Relaxed structures from a DFT study of Pt on Mo's site at the 1/2⟨111⟩ 71° mixed dislocation in Mo (Im-3m)

They can include metastable forms and reference structures, such as a clean host or a free molecule. Learned potentials proposed many of the starting structures, and made any amorphous part.

The defect in the dipole's cell (Mo608Pt), relaxed in PBEsol with the first 411 atoms held:
609
Lattice="37.2058 0 -0.4518 1.2365 31.0146 0.4354 0 0 8.1315" pbc="T T T"
Mo 25.064 1.937 -0.149
Mo 32.927 1.933 -0.083
Mo 28.993 4.07 -0.117
Mo 36.82 4.25 -0.085
Mo 21.181 4.267 -0.144
Mo 25.13 6.333 -0.12
Mo 32.86 6.316 -0.112
Mo 17.371 6.608 -0.111
Mo 28.992 8.49 -0.117
Mo 36.648 8.634 -0.127
Mo 21.357 8.67 -0.1
Mo 13.905 9.036 0.001
Mo 17.725 11.089 -0.047
Mo 14.124 13.567 0.037
Mo 17.855 15.637 0.018
Mo 10.41 11.468 0.111
Mo 10.399 15.875 0.106
Mo 6.924 9.01 0.228
Mo 6.688 13.537 0.182
Mo 22.271 30.952 0.219
Mo 3.434 6.584 0.337
Mo 3.089 11.046 0.273
Mo 30.23 30.675 0.32
Mo 3.693 2.279 0.429
Mo 7.634 4.643 0.438
Mo 38.205 30.953 0.424
Mo 7.77 0.3 0.521
Mo 15.705 0.194 0.643
Mo 11.747 2.535 0.604
Mo 19.779 2.158 0.719
Mo 15.888 4.507 0.737
Mo 11.963 6.821 0.708
Mo 27.685 1.873 0.775
Mo 35.569 2.031 0.842
Mo 31.592 4.093 0.797
Mo 23.794 4.17 0.767
Mo 27.705 6.286 0.785
Mo 35.445 6.386 0.794
Mo 19.969 6.503 0.786
Mo 31.546 8.502 0.784
Mo 23.896 8.584 0.795
Mo 16.336 8.886 0.841
Mo 20.198 10.967 0.831
Mo 16.582 13.432 0.902
Mo 5.072 28.987 0.946
Mo 9.275 9.206 1.041
Mo 12.848 11.391 0.952
Mo 9.16 13.642 1.036
Mo 12.898 15.846 0.98
Mo 16.654 17.957 0.961
Mo 9.136 18.08 1.014
Mo 5.331 20.204 1.024
Mo 12.914 20.298 0.997
Mo 16.745 22.435 0.993
Mo 9.094 22.517 1.004
Mo 5.196 24.632 0.994
Mo 12.935 24.733 1.003
Mo 16.847 26.849 1.021
Mo 9.049 26.926 0.991
Mo 12.955 29.146 1.013
Mo 5.542 11.198 1.137
Mo 5.418 15.718 1.07
Mo 20.862 28.861 1.069
Mo 24.936 30.825 1.146
Mo 6.079 6.699 1.244
Mo 1.978 8.735 1.219
Mo 2.253 4.361 1.279
Mo 32.871 30.719 1.268
Mo 2.436 0.066 1.365
Mo 6.379 2.417 1.367
Mo 36.948 28.74 1.36
Mo 10.411 0.344 1.469
Mo 10.405 4.759 1.465
Mo 18.37 0.067 1.57
Mo 22.428 2.039 1.639
Mo 14.434 2.425 1.569
Mo 30.302 1.872 1.702
Mo 26.396 4.1 1.68
Mo 34.199 4.157 1.712
Mo 18.549 4.379 1.656
Mo 30.28 6.28 1.691
Mo 22.553 6.41 1.687
Mo 14.726 6.717 1.691
Mo 26.442 8.519 1.693
Mo 34.1 8.553 1.686
Mo 18.83 8.77 1.719
Mo 22.694 10.862 1.719
Mo 15.277 11.234 1.798
Mo 19.039 13.299 1.776
Mo 19.135 17.845 1.843
Mo 11.562 9.219 1.891
Mo 11.65 13.653 1.893
Mo 7.902 15.827 1.942
Mo 15.384 15.757 1.855
Mo 11.649 18.09 1.903
Mo 15.437 20.244 1.889
Mo 7.852 20.278 1.916
Mo 19.283 22.349 1.888
Mo 3.993 22.384 1.915
Mo 11.648 22.529 1.905
Mo 7.78 24.703 1.9
Mo 15.511 24.686 1.909
Mo 3.821 26.769 1.873
Mo 19.46 26.752 1.932
Mo 11.648 26.949 1.905
Mo 7.714 29.086 1.871
Mo 15.577 29.082 1.937
Mo 7.973 11.368 1.982
Mo 4.231 13.387 2.03
Mo 4.138 17.908 1.959
Mo 23.527 28.731 1.992
Mo 0.83 6.478 2.149
Mo 4.482 8.855 2.097
Mo 0.609 10.919 2.105
Mo 27.591 30.718 2.084
Mo 1.02 2.149 2.216
Mo 4.919 4.491 2.198
Mo 8.834 6.815 2.218
Mo 35.532 30.827 2.206
Mo 5.109 0.192 2.293
Mo 9.07 2.532 2.331
Mo 13.05 0.301 2.416
Mo 17.114 2.289 2.507
Mo 13.177 4.653 2.495
Mo 25.064 1.937 2.562
Mo 32.927 1.933 2.628
Mo 28.993 4.07 2.593
Mo 36.82 4.25 2.625
Mo 21.181 4.267 2.567
Mo 25.13 6.333 2.59
Mo 32.86 6.316 2.599
Mo 17.371 6.608 2.6
Mo 28.992 8.49 2.594
Mo 36.648 8.634 2.584
Mo 21.357 8.67 2.61
Mo 13.905 9.036 2.712
Mo 17.725 11.089 2.663
Mo 14.124 13.567 2.748
Mo 17.855 15.637 2.729
Mo 2.414 28.87 2.735
Mo 10.41 11.467 2.822
Mo 10.399 15.875 2.816
Mo 6.629 18.014 2.839
Mo 14.158 18.044 2.789
Mo 17.947 20.157 2.78
Mo 10.383 20.311 2.812
Mo 6.541 22.465 2.813
Mo 14.199 22.5 2.805
Mo 18.088 24.609 2.811
Mo 10.36 24.739 2.807
Mo 6.441 26.862 2.786
Mo 14.244 26.919 2.819
Mo 10.339 29.147 2.796
Mo 6.924 9.01 2.939
Mo 6.688 13.537 2.893
Mo 18.212 28.98 2.86
Mo 22.271 30.952 2.93
Mo 3.434 6.584 3.047
Mo 3.089 11.046 2.983
Mo 30.23 30.675 3.031
Mo 3.693 2.279 3.139
Mo 7.634 4.643 3.148
Mo 38.205 30.953 3.135
Mo 7.77 0.3 3.232
Mo 11.747 2.535 3.315
Mo 15.705 0.194 3.353
Mo 19.779 2.158 3.43
Mo 15.888 4.507 3.448
Mo 11.963 6.821 3.419
Mo 27.685 1.873 3.485
Mo 31.592 4.093 3.508
Mo 23.794 4.17 3.477
Mo 27.705 6.286 3.495
Mo 35.445 6.386 3.505
Mo 19.969 6.503 3.497
Mo 31.546 8.502 3.495
Mo 23.896 8.584 3.505
Mo 20.198 10.967 3.542
Mo 35.569 2.031 3.553
Mo 16.336 8.886 3.552
Mo 16.582 13.432 3.612
Mo 12.848 11.391 3.662
Mo 9.16 13.642 3.746
Mo 12.898 15.846 3.691
Mo 16.654 17.957 3.672
Mo 9.136 18.08 3.725
Mo 5.331 20.204 3.735
Mo 12.914 20.298 3.707
Mo 16.745 22.435 3.704
Mo 9.094 22.517 3.714
Mo 5.196 24.632 3.704
Mo 12.935 24.733 3.714
Mo 16.847 26.849 3.732
Mo 9.049 26.926 3.701
Mo 5.072 28.987 3.657
Mo 12.955 29.146 3.724
Mo 9.274 9.205 3.752
Mo 5.542 11.198 3.848
Mo 5.418 15.718 3.78
Mo 20.862 28.861 3.78
Mo 1.978 8.735 3.929
Mo 24.936 30.825 3.857
Mo 2.253 4.361 3.99
Mo 6.079 6.699 3.954
Mo 32.871 30.719 3.978
Mo 2.436 0.066 4.075
Mo 6.379 2.417 4.078
Mo 36.948 28.74 4.071
Mo 10.411 0.344 4.179
Mo 10.405 4.759 4.176
Mo 18.37 0.067 4.28
Mo 22.428 2.039 4.349
Mo 14.434 2.425 4.279
Mo 30.302 1.872 4.413
Mo 26.396 4.1 4.39
Mo 34.199 4.157 4.423
Mo 18.549 4.379 4.367
Mo 30.28 6.28 4.402
Mo 22.553 6.41 4.398
Mo 14.726 6.717 4.402
Mo 26.442 8.519 4.404
Mo 34.1 8.553 4.396
Mo 18.83 8.77 4.429
Mo 22.694 10.862 4.429
Mo 15.277 11.234 4.509
Mo 19.039 13.299 4.487
Mo 11.562 9.219 4.602
Mo 11.65 13.653 4.603
Mo 15.384 15.757 4.565
Mo 19.135 17.845 4.553
Mo 11.649 18.09 4.613
Mo 15.437 20.244 4.6
Mo 7.852 20.278 4.627
Mo 19.283 22.349 4.599
Mo 3.993 22.384 4.626
Mo 11.648 22.529 4.616
Mo 7.78 24.703 4.61
Mo 15.511 24.686 4.619
Mo 3.821 26.769 4.584
Mo 19.46 26.752 4.642
Mo 11.648 26.949 4.616
Mo 7.714 29.086 4.581
Mo 15.577 29.082 4.647
Mo 7.973 11.368 4.693
Mo 4.231 13.387 4.741
Mo 7.902 15.827 4.653
Mo 4.138 17.908 4.669
Mo 23.527 28.731 4.703
Mo 4.482 8.855 4.808
Mo 0.609 10.919 4.816
Mo 27.591 30.718 4.794
Mo 1.02 2.149 4.926
Mo 4.919 4.491 4.909
Mo 0.83 6.478 4.86
Mo 8.834 6.815 4.928
Mo 35.532 30.827 4.917
Mo 5.109 0.192 5.004
Mo 9.07 2.532 5.041
Mo 13.05 0.301 5.126
Mo 17.114 2.289 5.218
Mo 13.177 4.653 5.205
Mo 25.064 1.937 5.272
Mo 32.927 1.933 5.338
Mo 28.993 4.07 5.304
Mo 36.82 4.25 5.336
Mo 21.181 4.267 5.277
Mo 25.13 6.333 5.301
Mo 32.86 6.316 5.309
Mo 17.371 6.608 5.31
Mo 28.992 8.49 5.304
Mo 36.648 8.634 5.294
Mo 21.357 8.67 5.321
Mo 13.905 9.036 5.422
Mo 17.725 11.089 5.374
Mo 17.855 15.637 5.439
Mo 2.414 28.87 5.445
Mo 10.41 11.467 5.532
Mo 14.124 13.567 5.459
Mo 10.399 15.875 5.527
Mo 14.158 18.044 5.5
Mo 17.947 20.157 5.49
Mo 10.383 20.311 5.522
Mo 6.541 22.465 5.524
Mo 14.199 22.5 5.516
Mo 18.088 24.609 5.522
Mo 10.36 24.739 5.518
Mo 6.441 26.862 5.497
Mo 14.244 26.919 5.529
Mo 10.339 29.147 5.507
Mo 6.924 9.01 5.649
Mo 6.688 13.537 5.603
Mo 6.629 18.014 5.55
Mo 18.212 28.98 5.57
Mo 22.271 30.952 5.64
Mo 3.089 11.046 5.694
Mo 30.23 30.675 5.741
Mo 3.693 2.279 5.85
Mo 3.434 6.584 5.758
Mo 38.205 30.953 5.845
Mo 7.77 0.3 5.942
Mo 7.634 4.642 5.859
Mo 11.747 2.535 6.025
Mo 15.705 0.194 6.064
Mo 19.779 2.158 6.14
Mo 11.963 6.821 6.129
Mo 27.685 1.873 6.196
Mo 31.592 4.093 6.218
Mo 23.794 4.17 6.188
Mo 15.888 4.507 6.158
Mo 27.705 6.286 6.206
Mo 35.445 6.386 6.215
Mo 19.969 6.503 6.207
Mo 31.546 8.502 6.205
Mo 23.896 8.584 6.216
Mo 35.569 2.031 6.263
Mo 16.336 8.886 6.262
Mo 20.198 10.967 6.252
Mo 16.582 13.432 6.323
Mo 12.848 11.39 6.373
Mo 12.898 15.846 6.401
Mo 16.654 17.957 6.382
Mo 9.136 18.08 6.435
Mo 5.331 20.204 6.445
Mo 12.914 20.298 6.418
Mo 16.745 22.435 6.415
Mo 9.094 22.517 6.425
Mo 5.196 24.632 6.415
Mo 12.935 24.733 6.424
Mo 16.847 26.849 6.442
Mo 9.049 26.926 6.412
Mo 5.072 28.987 6.367
Mo 12.955 29.146 6.434
Mo 9.274 9.206 6.463
Mo 9.16 13.642 6.457
Mo 5.418 15.718 6.491
Mo 20.862 28.861 6.49
Mo 1.978 8.735 6.64
Mo 5.542 11.198 6.558
Mo 24.936 30.826 6.567
Mo 2.253 4.361 6.7
Mo 6.079 6.699 6.665
Mo 32.871 30.719 6.689
Mo 2.436 0.066 6.786
Mo 6.379 2.417 6.789
Mo 36.948 28.74 6.781
Mo 10.411 0.344 6.89
Mo 10.405 4.758 6.887
Mo 18.37 0.067 6.991
Mo 14.434 2.425 6.99
Mo 30.302 1.872 7.124
Mo 22.428 2.039 7.06
Mo 26.396 4.1 7.101
Mo 34.199 4.157 7.134
Mo 18.549 4.379 7.078
Mo 30.28 6.28 7.113
Mo 22.553 6.41 7.109
Mo 14.726 6.717 7.113
Mo 26.442 8.519 7.115
Mo 34.1 8.553 7.107
Mo 18.83 8.77 7.14
Mo 22.694 10.862 7.14
Mo 15.277 11.234 7.22
Mo 19.039 13.299 7.198
Mo 11.562 9.219 7.313
Mo 11.65 13.653 7.314
Mo 15.384 15.757 7.276
Mo 19.135 17.845 7.264
Mo 11.649 18.09 7.324
Mo 15.437 20.244 7.311
Mo 7.852 20.278 7.338
Mo 19.283 22.349 7.31
Mo 3.993 22.384 7.337
Mo 11.648 22.529 7.327
Mo 7.78 24.703 7.321
Mo 15.511 24.686 7.33
Mo 3.821 26.769 7.295
Mo 11.648 26.949 7.327
Mo 7.714 29.086 7.292
Mo 7.973 11.368 7.404
Mo 7.902 15.827 7.364
Mo 4.138 17.908 7.38
Mo 19.46 26.752 7.353
Mo 23.527 28.731 7.413
Mo 15.577 29.082 7.358
Mo 4.482 8.855 7.519
Mo 0.609 10.919 7.527
Mo 4.231 13.387 7.452
Mo 27.591 30.718 7.504
Mo 1.02 2.149 7.637
Mo 4.919 4.491 7.62
Mo 0.83 6.478 7.571
Mo 8.834 6.815 7.639
Mo 35.532 30.827 7.627
Mo 5.109 0.192 7.715
Mo 13.05 0.301 7.837
Mo 9.07 2.532 7.752
Mo 17.114 2.289 7.929
Mo 13.177 4.653 7.916
Mo 14.158 18.044 8.211
Mo 17.947 20.157 8.201
Mo 10.383 20.311 8.233
Mo 6.541 22.465 8.235
Mo 14.199 22.5 8.227
Mo 18.088 24.609 8.233
Mo 10.36 24.739 8.229
Mo 6.441 26.862 8.208
Mo 14.244 26.919 8.24
Mo 2.414 28.87 8.156
Mo 10.339 29.147 8.218
Mo 6.629 18.014 8.261
Mo 18.212 28.98 8.281
Mo 36.503 13.111 -0.171
Mo 32.737 15.193 -0.152
Mo 32.788 10.741 -0.128
Mo 25.203 10.775 -0.101
Mo 28.993 12.93 -0.115
Mo 21.506 13.174 -0.054
Mo 25.259 15.265 -0.068
Mo 28.963 17.315 -0.086
Mo 21.603 17.72 0.01
Mo 25.364 19.784 -0.009
Mo 21.811 22.249 0.069
Mo 25.915 24.298 0.094
Mo 22.092 26.64 0.132
Mo 2.95 15.581 0.201
Mo 26.207 28.594 0.219
Mo 30.236 26.258 0.322
Mo 34.262 28.602 0.421
Mo 34.558 24.319 0.545
Mo 35.221 15.301 0.72
Mo 31.464 17.417 0.725
Mo 35.117 19.823 0.667
Mo 31.361 21.751 0.729
Mo 27.726 10.72 0.792
Mo 35.309 10.815 0.765
Mo 31.505 12.94 0.775
Mo 23.986 13.062 0.827
Mo 27.733 15.153 0.816
Mo 27.841 19.63 0.792
Mo 20.32 15.509 0.894
Mo 24.062 17.586 0.884
Mo 24.308 22.133 0.943
Mo 20.443 20.052 0.957
Mo 1.458 22.285 1.024
Mo 20.672 24.515 1.002
Mo 1.183 26.657 0.961
Mo 1.667 17.776 1.084
Mo 28.662 24.226 1.098
Mo 24.754 26.513 1.052
Mo 1.772 13.242 1.159
Mo 28.894 28.485 1.184
Mo 33.005 26.373 1.35
Mo 37.55 19.973 1.522
Mo 37.206 24.435 1.454
Mo 37.69 15.439 1.59
Mo 33.952 17.479 1.613
Mo 33.708 22.018 1.567
Mo 30.257 10.708 1.687
Mo 26.483 12.976 1.712
Mo 34.011 13.005 1.659
Mo 30.242 15.144 1.683
Mo 26.52 17.457 1.748
Mo 30.241 19.552 1.706
Mo 22.787 15.382 1.769
Mo 22.915 19.931 1.832
Mo 26.74 21.982 1.781
Mo 23.27 24.411 1.898
Mo 27.464 26.369 2.01
Mo 31.57 28.486 2.166
Mo 31.796 24.185 2.27
Mo 35.723 26.528 2.3
Mo 36.156 22.164 2.407
Mo 36.504 13.111 2.54
Mo 32.731 15.208 2.547
Mo 36.409 17.633 2.473
Mo 32.666 19.648 2.529
Mo 32.788 10.74 2.582
Mo 25.204 10.777 2.609
Mo 28.991 12.927 2.597
Mo 25.256 15.26 2.642
Mo 28.993 17.366 2.607
Mo 29.083 21.802 2.609
Mo 21.506 13.175 2.656
Mo 21.603 17.72 2.72
Mo 25.381 19.786 2.685
Mo 2.825 20.099 2.847
Mo 21.811 22.249 2.778
Mo 25.916 24.304 2.805
Mo 2.605 24.54 2.803
Mo 22.093 26.64 2.842
Mo 2.95 15.581 2.911
Mo 26.208 28.592 2.931
Mo 30.236 26.259 3.034
Mo 34.261 28.6 3.132
Mo 34.561 24.323 3.259
Mo 35.223 15.299 3.431
Mo 35.082 19.82 3.378
Mo 27.727 10.72 3.503
Mo 35.309 10.816 3.475
Mo 31.505 12.937 3.484
Mo 23.986 13.063 3.538
Mo 27.749 15.188 3.527
Mo 31.479 17.376 3.463
Mo 27.795 19.626 3.536
Mo 31.365 21.815 3.458
Mo 20.321 15.509 3.604
Mo 24.061 17.588 3.594
Mo 20.444 20.052 3.666
Mo 24.308 22.134 3.654
Mo 1.456 22.284 3.735
Mo 20.672 24.515 3.712
Mo 1.182 26.657 3.672
Mo 1.664 17.776 3.795
Mo 28.688 24.177 3.803
Mo 24.753 26.512 3.762
Mo 1.77 13.243 3.869
Mo 28.895 28.482 3.897
Mo 33.007 26.38 4.056
Mo 37.552 19.973 4.23
Mo 37.207 24.435 4.164
Mo 37.69 15.438 4.3
Mo 33.951 17.486 4.32
Mo 33.714 22.009 4.277
Mo 30.258 10.708 4.398
Mo 26.483 12.976 4.42
Mo 34.011 13.006 4.368
Mo 30.241 15.144 4.392
Mo 30.221 19.55 4.359
Mo 22.786 15.383 4.479
Mo 26.519 17.448 4.455
Mo 22.917 19.931 4.54
Mo 26.747 21.993 4.492
Mo 23.271 24.412 4.608
Mo 27.466 26.362 4.716
Mo 31.571 28.488 4.879
Mo 31.825 24.231 4.976
Mo 35.722 26.528 5.011
Mo 36.157 22.163 5.117
Mo 36.408 17.631 5.182
Mo 32.789 10.74 5.293
Mo 25.204 10.776 5.32
Mo 28.991 12.93 5.306
Mo 36.503 13.11 5.251
Mo 32.749 15.173 5.259
Mo 29.008 17.406 5.344
Mo 32.621 19.65 5.273
Mo 29.087 21.735 5.337
Mo 21.505 13.173 5.366
Mo 25.257 15.263 5.354
Mo 21.601 17.72 5.431
Mo 25.345 19.789 5.396
Mo 21.809 22.25 5.489
Mo 25.917 24.301 5.518
Mo 2.605 24.541 5.513
Mo 2.951 15.581 5.622
Mo 2.826 20.1 5.557
Mo 22.092 26.64 5.553
Mo 26.207 28.594 5.641
Mo 30.235 26.257 5.745
Mo 34.262 28.602 5.843
Mo 34.562 24.317 5.97
Mo 35.22 15.304 6.141
Mo 35.098 19.819 6.072
Mo 27.727 10.721 6.213
Mo 35.31 10.814 6.186
Mo 31.504 12.94 6.196
Mo 23.986 13.063 6.248
Mo 27.743 15.173 6.227
Mo 31.508 17.325 6.156
Mo 27.722 19.627 6.23
Mo 31.391 21.868 6.167
Mo 20.321 15.509 6.314
Mo 24.061 17.586 6.305
Mo 20.444 20.052 6.378
Mo 24.305 22.134 6.364
Mo 1.456 22.284 6.444
Mo 20.672 24.515 6.422
Mo 1.183 26.657 6.383
Mo 1.664 17.776 6.505
Mo 28.681 24.182 6.494
Mo 24.753 26.512 6.472
Mo 1.771 13.242 6.579
Mo 28.894 28.481 6.605
Mo 33.009 26.378 6.773
Mo 37.552 19.973 6.94
Mo 37.207 24.436 6.874
Mo 37.692 15.437 7.01
Mo 33.952 17.483 7.032
Mo 33.718 22.001 6.988
Mo 30.257 10.708 7.108
Mo 26.482 12.973 7.13
Mo 34.013 13.003 7.081
Mo 30.241 15.142 7.103
Pt 30.23 19.523 7.099
Mo 22.784 15.381 7.19
Mo 26.518 17.453 7.168
Mo 26.735 21.974 7.201
Mo 22.915 19.93 7.254
Mo 23.27 24.413 7.319
Mo 27.463 26.368 7.424
Mo 31.571 28.485 7.59
Mo 31.802 24.19 7.71
Mo 35.723 26.528 7.723
Mo 36.158 22.164 7.828
Mo 36.409 17.631 7.893
Mo 32.738 19.651 7.966
Mo 29.054 21.855 8.029
Mo 2.605 24.541 8.224
Mo 2.826 20.1 8.268
